Relaxed point defects in MgCO3 (R-3c)

Each is one defect in a periodic cell, named by the atoms that it adds and removes. Nearby atoms may have rearranged, and its site needn't be the most stable one. Unless it was free, the lattice is the bulk crystal's, which may come from another functional.

C in place of one O atom (C23Mg22O65, charge +1, atomic moments summing to 0.6 μB), loosely relaxed in r2SCAN+rVV10:
110
Lattice="-2.3131 -1.3355 9.901 -9.2523 2.6709 -4.9505 2.3131 -9.3482 -4.9505" pbc="T T T"
Mg -6.959 -4.041 -7.403
O -2.985 -7.81 -6.175
C -2.324 -6.691 -6.184
O -7.653 -5.651 -6.239
O -5.289 -3.786 -6.172
O -7.95 -2.677 -6.183
C -7.129 -6.796 -5.962
C -5.807 -6.825 -5.432
Mg -6.94 -1.343 -4.959
Mg -4.518 -5.19 -4.893
O -5.737 -7.86 -4.434
C -4.453 -7.961 -3.9
O -5.885 -0.013 -3.779
O 0.614 -9.149 -3.74
O -1.311 -8.02 -3.711
C -0.019 -8.029 -3.716
O -3.882 -6.876 -3.669
O 0.63 -6.913 -3.7
O -1.652 -5.109 -3.682
O -8.221 -4.019 -3.698
C -6.93 -3.996 -3.663
O -3.561 -3.959 -3.653
C -2.269 -3.978 -3.675
O -6.294 -2.877 -3.702
O -8.612 -1.126 -3.731
O -3.952 -1.127 -3.72
O -8.608 1.11 -3.675
O -6.268 -5.099 -3.581
Mg -6.876 1.266 -2.563
Mg -4.617 -2.661 -2.454
Mg -2.252 -6.67 -2.414
Mg -7.023 -6.555 -2.322
O -5.276 -6.458 -1.255
C -6.941 -1.358 -1.276
O -7.599 -0.25 -1.329
O -2.938 -0.23 -1.272
O -1.032 -9.357 -1.232
O -2.959 -8.234 -1.242
O -0.629 -6.46 -1.203
C -4.622 -5.339 -1.224
O -3.335 -5.349 -1.224
C 0.015 -5.341 -1.222
O -5.265 -4.224 -1.196
O -0.632 -4.228 -1.231
O -7.585 -2.473 -1.244
O -2.937 -2.459 -1.234
O -5.651 -1.34 -1.248
C -2.288 -1.346 -1.248
O -1.001 -1.343 -1.237
O -8.001 -5.309 -1.128
Mg -9.313 -0.153 -0.109
Mg -4.615 -8.012 -0.017
Mg -0.029 -8.007 0.024
Mg -6.942 -3.996 0.038
Mg -2.312 -4.012 0.007
Mg -4.566 -0.035 -0.049
Mg -0.015 -0.013 0.035
O -6.278 -7.819 1.243
O -3.612 -6.691 1.238
C -2.325 -6.686 1.243
O -6.31 -5.585 1.25
O -1.681 -5.57 1.237
O -3.996 -3.791 1.241
C -9.25 -2.683 1.243
C -4.643 -2.68 1.235
O -1.292 -2.677 1.227
C -0.005 -2.681 1.242
O -8.594 -1.562 1.217
O -4.002 -1.56 1.215
O -6.327 0.228 1.225
O 0.707 -9.562 1.266
O -1.672 -7.8 1.252
O -8.225 -6.739 1.338
C -6.938 -6.707 1.276
O -8.612 -3.799 1.265
O -5.932 -2.675 1.252
Mg -2.369 -1.357 2.436
Mg -2.3 -9.357 2.469
Mg -4.639 -5.354 2.467
Mg -0.01 -5.367 2.455
Mg -6.945 -1.36 2.491
O -7.968 0.068 3.591
O -0.655 -9.13 3.738
O -3.353 -8.048 3.723
O -5.267 -6.904 3.713
O -0.688 -6.893 3.728
O -3.009 -5.162 3.714
C -2.357 -4.055 3.687
O -1.065 -4.074 3.657
C -6.952 -4.004 3.719
O -5.663 -4.021 3.724
O -7.59 -2.886 3.716
O -2.982 -2.93 3.697
O -0.807 -1.227 3.731
O -9.879 -1.091 3.72
O -5.278 -1.123 3.707
C -9.256 0.032 3.68
C -4.632 -0.005 3.713
O -9.914 1.144 3.719
C -0.04 -8 3.766
Mg -4.609 -2.676 4.949
Mg -2.333 -6.687 4.965
O -1.285 -5.338 6.188
O -3.929 -4.208 6.2
O -1.597 -2.449 6.199
C -6.906 -1.348 6.156
O -3.539 -1.335 6.185
C -2.254 -1.339 6.2
O -6.273 -0.225 6.169
Mg -2.287 -4.006 7.438

One Mg vacancy (C50Mg49O150, charge -2), relaxed in r2SCAN+rVV10:
249
Lattice="-11.5654 -6.6773 4.9505 0 13.3545 4.9505 -11.5654 6.6773 -4.9505" pbc="T T T"
O -10.911 5.046 -3.548
O -13.303 6.929 -3.548
O -10.479 8.057 -3.544
Mg -13.827 5.339 -2.508
Mg -9.275 5.387 -2.507
Mg -11.593 9.306 -2.507
C -18.498 2.674 -1.249
O -17.204 2.677 -1.237
C -13.873 2.67 -1.235
O -12.583 2.662 -1.226
C -9.25 2.665 -1.229
O -7.959 2.657 -1.231
C -4.632 2.675 -1.249
O -14.514 3.787 -1.234
O -9.886 3.78 -1.211
O -5.281 3.794 -1.237
O -16.85 5.564 -1.232
O -12.224 5.57 -1.178
O -7.587 5.569 -1.233
C -16.197 6.679 -1.229
O -14.913 6.671 -1.212
C -11.565 6.677 -1.193
O -10.276 6.659 -1.176
C -6.941 6.682 -1.235
O -12.194 7.802 -1.176
O -7.579 7.803 -1.225
O -14.533 9.567 -1.225
O -9.896 9.58 -1.21
C -13.882 10.679 -1.235
O -12.594 10.676 -1.233
C -9.248 10.688 -1.228
O -9.887 11.811 -1.231
O -12.21 13.561 -1.237
C -11.565 14.683 -1.249
Mg -13.874 0.001 -0.002
Mg -9.256 -0.001 0.002
Mg -4.587 0.008 0.004
Mg -20.83 3.969 0.005
Mg -16.188 4.009 -0.012
Mg -11.56 4.012 -0.008
Mg -6.943 4.008 -0.011
Mg -13.876 8.006 -0.008
Mg -9.259 8.014 -0.007
Mg -11.564 12.015 -0.011
Mg -6.936 12.015 0.001
Mg -9.278 16.054 0.005
O -17.849 -1.56 1.246
O -8.61 -1.552 1.239
O -13.233 -1.546 1.235
O -20.139 0.232 1.246
O -15.533 0.22 1.239
O -10.923 0.218 1.244
O -6.303 0.222 1.231
O -17.467 1.332 1.233
C -16.182 1.335 1.234
O -12.855 1.337 1.238
C -11.566 1.335 1.241
O -8.239 1.333 1.239
C -6.947 1.336 1.235
O -3.651 1.386 1.202
O -20.105 2.469 1.203
O -15.537 2.454 1.233
O -10.921 2.452 1.241
O -6.312 2.458 1.238
O -1.696 2.475 1.246
O -17.846 4.238 1.238
O -13.231 4.225 1.241
O -8.602 4.228 1.243
O -3.984 4.239 1.232
O -19.787 5.348 1.231
C -18.499 5.349 1.235
O -15.168 5.337 1.243
C -13.878 5.34 1.244
C -9.251 5.343 1.245
O -5.922 5.349 1.234
C -4.63 5.35 1.234
O -1.29 5.354 1.245
O -17.856 6.469 1.239
O -8.608 6.461 1.243
O -3.989 6.471 1.239
O -20.169 8.233 1.239
O -15.546 8.232 1.24
O -6.295 8.23 1.239
C -16.191 9.349 1.241
O -12.856 9.347 1.242
C -11.566 9.349 1.246
O -8.228 9.348 1.242
C -6.938 9.348 1.241
O -3.609 9.345 1.234
O -17.48 9.351 1.243
O -15.545 10.465 1.238
O -10.925 10.469 1.244
O -6.292 10.463 1.243
O -17.853 12.234 1.235
O -13.236 12.229 1.234
O -8.6 12.229 1.239
O -15.174 13.342 1.239
C -13.883 13.348 1.234
O -10.537 13.337 1.238
C -9.248 13.347 1.235
O -5.915 13.351 1.239
O -13.243 14.462 1.232
O -8.605 14.462 1.231
O -15.556 16.238 1.245
O -10.939 16.176 1.203
O -12.859 17.327 1.245
O -3.995 -1.559 1.267
C -2.338 1.338 1.278
C -20.803 1.356 1.279
O -22.483 4.24 1.269
O -10.539 5.336 1.257
O -13.239 6.459 1.256
O -10.916 8.237 1.258
C -11.554 17.338 1.278
O -8.216 17.351 1.268
Mg -16.191 -1.336 2.477
Mg -11.57 -1.345 2.497
Mg -6.938 -1.336 2.473
Mg -18.516 2.67 2.453
Mg -13.877 2.671 2.475
Mg -9.252 2.672 2.475
Mg -4.62 2.662 2.453
Mg -20.818 6.676 2.473
Mg -16.19 6.677 2.474
Mg -11.565 6.677 2.475
Mg -6.94 6.678 2.476
Mg -2.312 6.678 2.477
Mg -18.51 10.693 2.497
Mg -13.878 10.683 2.475
Mg -9.253 10.683 2.475
Mg -4.615 10.684 2.497
Mg -16.192 14.69 2.477
Mg -11.56 14.7 2.453
Mg -6.939 14.691 2.473
O -14.913 -3.996 3.682
C -11.576 -3.984 3.672
O -10.27 -3.972 3.705
O -7.574 -2.883 3.705
O -12.19 -2.822 3.748
O -14.525 -1.107 3.719
O -9.887 -1.107 3.718
O -17.215 0.004 3.711
C -13.882 0.008 3.715
O -12.593 0.018 3.712
C -9.247 0.007 3.716
O -7.956 0.012 3.711
O -14.531 1.125 3.711
O -9.894 1.125 3.716
O -5.277 1.121 3.715
O -16.838 2.892 3.707
O -12.205 2.886 3.706
O -7.585 2.89 3.711
O -19.521 4.01 3.716
C -16.192 4.007 3.709
O -14.902 4.007 3.708
C -11.564 4.005 3.704
O -10.274 4.008 3.708
C -6.939 4.006 3.709
O -5.65 4.003 3.707
O -16.835 5.124 3.711
O -12.214 5.118 3.692
O -7.584 5.122 3.709
O -2.961 5.122 3.711
O -19.141 6.884 3.711
O -14.522 6.894 3.707
O -9.891 6.895 3.694
O -5.274 6.885 3.711
O -21.84 8 3.705
C -18.5 8.004 3.716
O -17.208 8.006 3.716
C -13.88 8.012 3.704
O -12.591 8.019 3.693
C -9.252 8.014 3.705
O -7.962 8.018 3.707
C -4.631 8.006 3.715
O -3.343 8.007 3.719
O -19.146 9.116 3.718
O -14.528 9.127 3.706
O -9.899 9.13 3.708
O -5.284 9.117 3.712
O -0.647 9.114 3.682
O -21.434 10.879 3.704
O -16.818 10.897 3.712
O -12.21 10.903 3.71
O -7.593 10.901 3.717
O -3.025 10.885 3.747
C -20.793 12.016 3.672
O -19.479 11.968 3.748
C -16.183 12.018 3.715
O -14.891 12.022 3.711
C -11.565 12.019 3.71
O -10.275 12.017 3.712
C -6.948 12.02 3.716
O -5.663 12.023 3.717
C -2.327 11.999 3.671
O -16.827 13.133 3.719
O -12.207 13.137 3.707
O -7.598 13.135 3.711
O -2.991 13.123 3.703
O -19.135 14.914 3.683
O -14.52 14.907 3.711
O -9.897 14.9 3.716
O -5.281 14.914 3.704
Mg -13.852 -2.7 4.945
Mg -16.194 1.339 4.949
Mg -4.628 5.338 4.949
Mg -2.3 9.386 4.945
Mg -18.543 13.347 4.946
Mg -11.566 1.34 4.961
Mg -6.937 1.339 4.952
Mg -13.871 5.34 4.957
Mg -9.254 5.348 4.958
Mg -16.187 9.347 4.961
Mg -11.57 9.343 4.958
Mg -6.942 9.345 4.962
O -10.936 5.552 6.126
O -12.854 6.695 6.125
C -11.565 6.677 6.142
O -10.905 7.785 6.128
C -11.565 -1.328 6.199
O -10.92 -0.206 6.187
O -13.243 1.544 6.181
C -13.882 2.667 6.178
O -10.536 2.678 6.183
C -9.248 2.675 6.185
O -13.234 3.775 6.16
O -8.597 3.788 6.175
O -15.551 5.552 6.175
C -16.189 6.672 6.184
O -8.217 6.683 6.161
C -6.933 6.676 6.179
O -15.543 7.786 6.182
O -6.28 7.79 6.182
O -17.849 9.56 6.187
O -13.245 9.574 6.161
O -8.616 9.568 6.184
C -18.498 10.68 6.199
O -15.171 10.698 6.181
C -13.88 10.689 6.179
O -10.547 10.692 6.176
C -9.258 10.684 6.185
O -5.926 10.678 6.187
C -4.632 10.68 6.199
Mg -11.537 4.049 7.457
Mg -13.855 7.967 7.457
Mg -9.303 8.015 7.458
O -12.651 5.298 8.495
O -9.827 6.426 8.496
O -12.218 8.308 8.497
